Relaxed structures from a DFT study of N2 adsorbed on amorphous Al2O3 with 7.2 OH per nm²

They can include metastable forms and reference structures, such as a clean host or a free molecule. Learned potentials proposed many of the starting structures, and made any amorphous part.

A slab (Al36H14N2O61), relaxed in r2SCAN+rVV10 with the first 52 atoms held:
113
Lattice="10.3634 0 0 -0.0736 10.699 0 0 0 29" pbc="T T F"
H 0.559 4.656 5
H 9.607 0.713 5.199
H 5.632 10.403 5.731
O 0.467 5.129 5.829
O 9.748 10.666 5.761
H 9.216 6.821 6.071
O 5.081 10.394 6.52
H 5.85 3.325 6.611
H 1.074 0.032 6.696
O 8.667 6.339 6.703
O 9.895 2.857 6.856
O 7.309 9.059 6.923
O 7.394 1.112 7.008
O 5.21 2.731 7.013
O 2.407 3.369 7.13
Al 9.449 4.684 7.081
Al 1.776 5.05 7.104
O 2.843 6.349 7.106
Al 8.641 10.293 7.097
O 1.708 0.529 7.281
Al 1.059 2.227 7.485
Al 5.694 1.061 7.626
O 7.882 4.029 7.639
O 9.609 8.793 7.656
Al 8.473 2.212 7.85
Al 5.698 9.097 7.78
Al 8.071 7.673 7.858
O 3.776 9.044 8.201
Al 3.864 3.176 8.336
O 0.419 4.942 8.326
O 9.387 0.712 8.424
Al 3.141 7.388 8.432
O 4.031 1.361 8.509
O 6.329 7.542 8.528
Al 2.936 10.63 8.5
O 5.972 10.427 8.972
Al 6.879 4.149 9.114
O 0.801 2.328 9.245
O 5.134 4.168 9.174
Al 10.305 8.272 9.16
O 1.593 7.613 9.329
O 9.011 7.104 9.36
O 7.605 2.534 9.503
O 2.728 4.054 9.619
Al 0.226 0.58 9.739
O 4.096 6.629 9.674
Al 0.954 4.024 9.782
O 1.936 10.629 9.955
O 7.274 5.504 10.122
Al 5.875 6.843 10.183
O 9.971 9.604 10.252
Al 4.009 4.947 10.604
Al 5.891 10.122 10.643
Al 8.889 5.936 10.71
O 10.05 4.545 10.953
Al 8.023 1.817 11.087
Al 1.99 7.266 11.08
O 9.749 1.328 11.211
O 6.372 8.447 11.197
O 4.39 10.534 11.501
O 6.891 0.558 11.576
O 2.477 5.648 11.567
O 5.234 5.974 11.618
O 0.266 7.42 11.659
Al 2.554 10.395 11.687
O 4.52 3.564 11.762
Al 10.094 9.124 11.897
O 2.739 8.531 12.059
O 7.658 3.124 12.188
O 2.31 1.427 12.324
O 8.602 5.925 12.527
O 0.882 10.223 12.532
Al 0.402 1.202 12.712
Al 3.499 2.587 12.829
Al 6.023 3.331 12.771
Al 9.644 4.353 12.811
Al 7.063 8.494 12.878
Al 5.347 0.231 13.044
O 8.813 8.624 12.958
Al 2.265 5.349 13.309
Al 5.137 6.134 13.321
O 0.292 2.91 13.354
Al 9.964 7.028 13.444
O 5.078 1.911 13.493
O 0.545 5.497 13.525
H 1.237 3.251 13.657
O 2.623 3.733 13.797
O 6.487 7.143 13.831
O 6.62 9.986 13.786
O 9.403 0.912 13.924
O 6.045 4.705 13.899
O 3.498 6.558 13.876
Al 2.855 8.327 13.927
O 3.887 9.983 13.907
Al 7.637 5.631 14.176
O 0.996 8.034 14.16
O 8.656 4.135 14.368
Al 8.048 10.643 14.647
Al 9.18 2.504 14.866
O 8.898 6.769 14.936
H 3.896 10.051 14.879
H 0.855 8.321 15.071
H 8.621 7.62 15.336
O 7.618 1.55 15.365
O 3.012 8.598 15.69
O 8.483 9.416 15.8
H 7.008 1.752 16.073
O 10.104 2.462 16.312
H 3.06 7.845 16.276
H 0.386 3.141 16.503
N 6.946 5.466 16.46
H 9.011 9.677 16.556
N 6.695 5.302 17.509

A slab (Al36H14N2O61), relaxed in r2SCAN+rVV10 with the first 52 atoms held:
113
Lattice="10.3634 0 0 -0.0736 10.699 0 0 0 29" pbc="T T F"
H 0.559 4.656 5
H 9.607 0.713 5.199
H 5.632 10.403 5.731
O 0.467 5.129 5.829
O 9.748 10.666 5.761
H 9.216 6.821 6.071
O 5.081 10.394 6.52
H 5.85 3.325 6.611
H 1.074 0.032 6.696
O 8.667 6.339 6.703
O 9.895 2.857 6.856
O 7.309 9.059 6.923
O 7.394 1.112 7.008
O 5.21 2.731 7.013
O 2.407 3.369 7.13
Al 9.449 4.684 7.081
Al 1.776 5.05 7.104
O 2.843 6.349 7.106
Al 8.641 10.293 7.097
O 1.708 0.529 7.281
Al 1.059 2.227 7.485
Al 5.694 1.061 7.626
O 7.882 4.029 7.639
O 9.609 8.793 7.656
Al 8.473 2.212 7.85
Al 5.698 9.097 7.78
Al 8.071 7.673 7.858
O 3.776 9.044 8.201
Al 3.864 3.176 8.336
O 0.419 4.942 8.326
O 9.387 0.712 8.424
Al 3.141 7.388 8.432
O 4.031 1.361 8.509
O 6.329 7.542 8.528
Al 2.936 10.63 8.5
O 5.972 10.427 8.972
Al 6.879 4.149 9.114
O 0.801 2.328 9.245
O 5.134 4.168 9.174
Al 10.305 8.272 9.16
O 1.593 7.613 9.329
O 9.011 7.104 9.36
O 7.605 2.534 9.503
O 2.728 4.054 9.619
Al 0.226 0.58 9.739
O 4.096 6.629 9.674
Al 0.954 4.024 9.782
O 1.936 10.629 9.955
O 7.274 5.504 10.122
Al 5.875 6.843 10.183
O 9.971 9.604 10.252
Al 4.009 4.947 10.604
Al 5.885 10.122 10.642
Al 8.892 5.934 10.701
O 10.054 4.548 10.952
Al 8.014 1.818 11.088
Al 1.986 7.266 11.084
O 9.741 1.327 11.212
O 6.37 8.449 11.191
O 4.385 10.532 11.499
O 6.883 0.557 11.577
O 2.476 5.648 11.57
O 5.235 5.97 11.621
O 0.264 7.42 11.662
Al 2.55 10.395 11.69
O 4.513 3.567 11.765
Al 10.092 9.122 11.897
O 2.731 8.532 12.065
O 7.631 3.127 12.177
O 2.306 1.426 12.322
O 8.61 5.926 12.511
O 0.874 10.225 12.534
Al 0.393 1.204 12.715
Al 3.49 2.588 12.825
Al 6.01 3.335 12.776
Al 9.672 4.36 12.808
Al 7.06 8.504 12.872
Al 5.338 0.234 13.041
O 8.811 8.616 12.961
O 0.303 2.916 13.331
Al 2.267 5.353 13.314
Al 5.125 6.141 13.325
O 5.069 1.914 13.496
O 0.546 5.511 13.535
Al 9.956 7.038 13.462
H 1.241 3.247 13.654
O 2.629 3.737 13.8
O 6.487 7.142 13.805
O 6.611 9.988 13.782
O 9.399 0.921 13.933
O 6.042 4.713 13.918
O 3.49 6.566 13.88
Al 2.843 8.335 13.935
O 3.873 9.996 13.905
Al 7.639 5.627 14.092
O 0.978 8.044 14.176
O 8.651 4.136 14.342
Al 8.032 10.656 14.653
Al 9.151 2.51 14.869
O 8.85 6.739 14.942
H 3.878 10.068 14.877
H 0.823 8.38 15.067
O 7.59 1.562 15.347
H 8.565 7.585 15.345
O 3.011 8.614 15.69
O 8.48 9.414 15.781
H 6.871 1.828 15.922
O 10.121 2.468 16.282
H 3.033 7.87 16.29
H 0.284 3.222 16.544
N 5.036 2.981 16.564
H 8.924 9.664 16.592
N 4.2 3.674 16.685

A slab (Al36H14N2O61), relaxed in r2SCAN+rVV10 with the first 52 atoms held:
113
Lattice="10.3634 0 0 -0.0736 10.699 0 0 0 29" pbc="T T F"
H 0.559 4.656 5
H 9.607 0.713 5.199
H 5.632 10.403 5.731
O 0.467 5.129 5.829
O 9.748 10.666 5.761
H 9.216 6.821 6.071
O 5.081 10.394 6.52
H 5.85 3.325 6.611
H 1.074 0.032 6.696
O 8.667 6.339 6.703
O 9.895 2.857 6.856
O 7.309 9.059 6.923
O 7.394 1.112 7.008
O 5.21 2.731 7.013
O 2.407 3.369 7.13
Al 9.449 4.684 7.081
Al 1.776 5.05 7.104
O 2.843 6.349 7.106
Al 8.641 10.293 7.097
O 1.708 0.529 7.281
Al 1.059 2.227 7.485
Al 5.694 1.061 7.626
O 7.882 4.029 7.639
O 9.609 8.793 7.656
Al 8.473 2.212 7.85
Al 5.698 9.097 7.78
Al 8.071 7.673 7.858
O 3.776 9.044 8.201
Al 3.864 3.176 8.336
O 0.419 4.942 8.326
O 9.387 0.712 8.424
Al 3.141 7.388 8.432
O 4.031 1.361 8.509
O 6.329 7.542 8.528
Al 2.936 10.63 8.5
O 5.972 10.427 8.972
Al 6.879 4.149 9.114
O 0.801 2.328 9.245
O 5.134 4.168 9.174
Al 10.305 8.272 9.16
O 1.593 7.613 9.329
O 9.011 7.104 9.36
O 7.605 2.534 9.503
O 2.728 4.054 9.619
Al 0.226 0.58 9.739
O 4.096 6.629 9.674
Al 0.954 4.024 9.782
O 1.936 10.629 9.955
O 7.274 5.504 10.122
Al 5.875 6.843 10.183
O 9.971 9.604 10.252
Al 4.009 4.947 10.604
Al 5.885 10.121 10.641
Al 8.892 5.934 10.7
O 10.055 4.546 10.954
Al 8.017 1.816 11.089
Al 1.988 7.268 11.082
O 9.746 1.326 11.22
O 6.373 8.449 11.191
O 4.386 10.536 11.499
O 6.887 0.552 11.576
O 2.476 5.65 11.568
O 5.234 5.973 11.621
O 0.267 7.421 11.661
Al 2.551 10.399 11.683
O 4.515 3.569 11.767
Al 10.098 9.125 11.898
O 2.731 8.536 12.061
O 7.629 3.121 12.18
O 2.309 1.429 12.311
O 8.613 5.929 12.509
O 0.88 10.226 12.538
Al 0.404 1.206 12.727
Al 3.492 2.587 12.825
Al 6.01 3.333 12.783
Al 9.675 4.36 12.81
Al 7.066 8.506 12.87
Al 5.354 0.232 13.039
O 8.817 8.619 12.963
O 0.305 2.917 13.348
Al 2.267 5.354 13.311
Al 5.127 6.142 13.325
O 5.068 1.908 13.495
O 0.548 5.512 13.535
Al 9.957 7.039 13.459
H 1.248 3.252 13.662
O 2.628 3.739 13.796
O 6.489 7.146 13.804
O 6.63 9.991 13.783
O 9.403 0.929 13.945
O 6.043 4.716 13.917
O 3.49 6.568 13.879
Al 2.847 8.333 13.931
O 3.927 9.95 13.908
Al 7.638 5.631 14.089
O 0.981 8.044 14.172
O 8.648 4.14 14.336
Al 8.045 10.651 14.658
Al 9.141 2.518 14.873
O 8.853 6.738 14.942
H 3.966 9.988 14.881
H 0.829 8.38 15.064
O 7.582 1.556 15.35
H 8.571 7.582 15.349
N 2.084 1.081 15.518
O 2.998 8.614 15.693
O 8.492 9.417 15.795
H 6.961 1.768 16.046
O 10.037 2.531 16.337
H 3.037 7.864 16.285
N 2.761 1.245 16.36
H 0.133 3.324 16.608
H 8.951 9.668 16.598

A slab (Al36H14N2O61), relaxed in r2SCAN+rVV10 with the first 52 atoms held:
113
Lattice="10.3634 0 0 -0.0736 10.699 0 0 0 29" pbc="T T F"
H 0.559 4.656 5
H 9.607 0.713 5.199
H 5.632 10.403 5.731
O 0.467 5.129 5.829
O 9.748 10.666 5.761
H 9.216 6.821 6.071
O 5.081 10.394 6.52
H 5.85 3.325 6.611
H 1.074 0.032 6.696
O 8.667 6.339 6.703
O 9.895 2.857 6.856
O 7.309 9.059 6.923
O 7.394 1.112 7.008
O 5.21 2.731 7.013
O 2.407 3.369 7.13
Al 9.449 4.684 7.081
Al 1.776 5.05 7.104
O 2.843 6.349 7.106
Al 8.641 10.293 7.097
O 1.708 0.529 7.281
Al 1.059 2.227 7.485
Al 5.694 1.061 7.626
O 7.882 4.029 7.639
O 9.609 8.793 7.656
Al 8.473 2.212 7.85
Al 5.698 9.097 7.78
Al 8.071 7.673 7.858
O 3.776 9.044 8.201
Al 3.864 3.176 8.336
O 0.419 4.942 8.326
O 9.387 0.712 8.424
Al 3.141 7.388 8.432
O 4.031 1.361 8.509
O 6.329 7.542 8.528
Al 2.936 10.63 8.5
O 5.972 10.427 8.972
Al 6.879 4.149 9.114
O 0.801 2.328 9.245
O 5.134 4.168 9.174
Al 10.305 8.272 9.16
O 1.593 7.613 9.329
O 9.011 7.104 9.36
O 7.605 2.534 9.503
O 2.728 4.054 9.619
Al 0.226 0.58 9.739
O 4.096 6.629 9.674
Al 0.954 4.024 9.782
O 1.936 10.629 9.955
O 7.274 5.504 10.122
Al 5.875 6.843 10.183
O 9.971 9.604 10.252
Al 4.009 4.947 10.604
Al 5.887 10.123 10.642
Al 8.892 5.934 10.7
O 10.054 4.547 10.951
Al 8.015 1.818 11.088
Al 1.987 7.266 11.084
O 9.743 1.327 11.212
O 6.37 8.449 11.192
O 4.387 10.534 11.499
O 6.887 0.555 11.576
O 2.477 5.648 11.57
O 5.235 5.97 11.621
O 0.265 7.42 11.662
Al 2.551 10.395 11.689
O 4.515 3.565 11.764
Al 10.093 9.122 11.897
O 2.732 8.532 12.064
O 7.633 3.127 12.177
O 2.308 1.425 12.324
O 8.611 5.926 12.511
O 0.877 10.224 12.533
Al 0.396 1.203 12.715
Al 3.492 2.587 12.827
Al 6.012 3.335 12.776
Al 9.67 4.359 12.807
Al 7.061 8.505 12.873
Al 5.341 0.233 13.043
O 8.812 8.616 12.96
O 0.303 2.916 13.33
Al 2.267 5.352 13.314
Al 5.126 6.141 13.325
O 5.072 1.913 13.497
O 0.546 5.51 13.534
Al 9.956 7.037 13.46
H 1.238 3.247 13.656
O 2.633 3.739 13.801
O 6.487 7.143 13.806
O 6.616 9.991 13.784
O 9.404 0.921 13.934
O 6.042 4.713 13.919
O 3.49 6.568 13.881
Al 2.843 8.335 13.935
O 3.882 9.991 13.906
Al 7.64 5.628 14.093
O 0.978 8.043 14.174
O 8.652 4.135 14.342
Al 8.037 10.656 14.655
Al 9.158 2.511 14.871
O 8.852 6.738 14.942
H 3.888 10.059 14.878
H 0.819 8.389 15.062
H 8.569 7.585 15.346
O 7.603 1.56 15.358
O 3.007 8.62 15.69
O 8.486 9.412 15.781
H 6.879 1.827 15.927
O 10.14 2.477 16.276
H 3.02 7.881 16.296
H 0.291 3.24 16.536
N 4.995 2.882 16.566
H 8.93 9.665 16.593
N 4.126 3.53 16.703
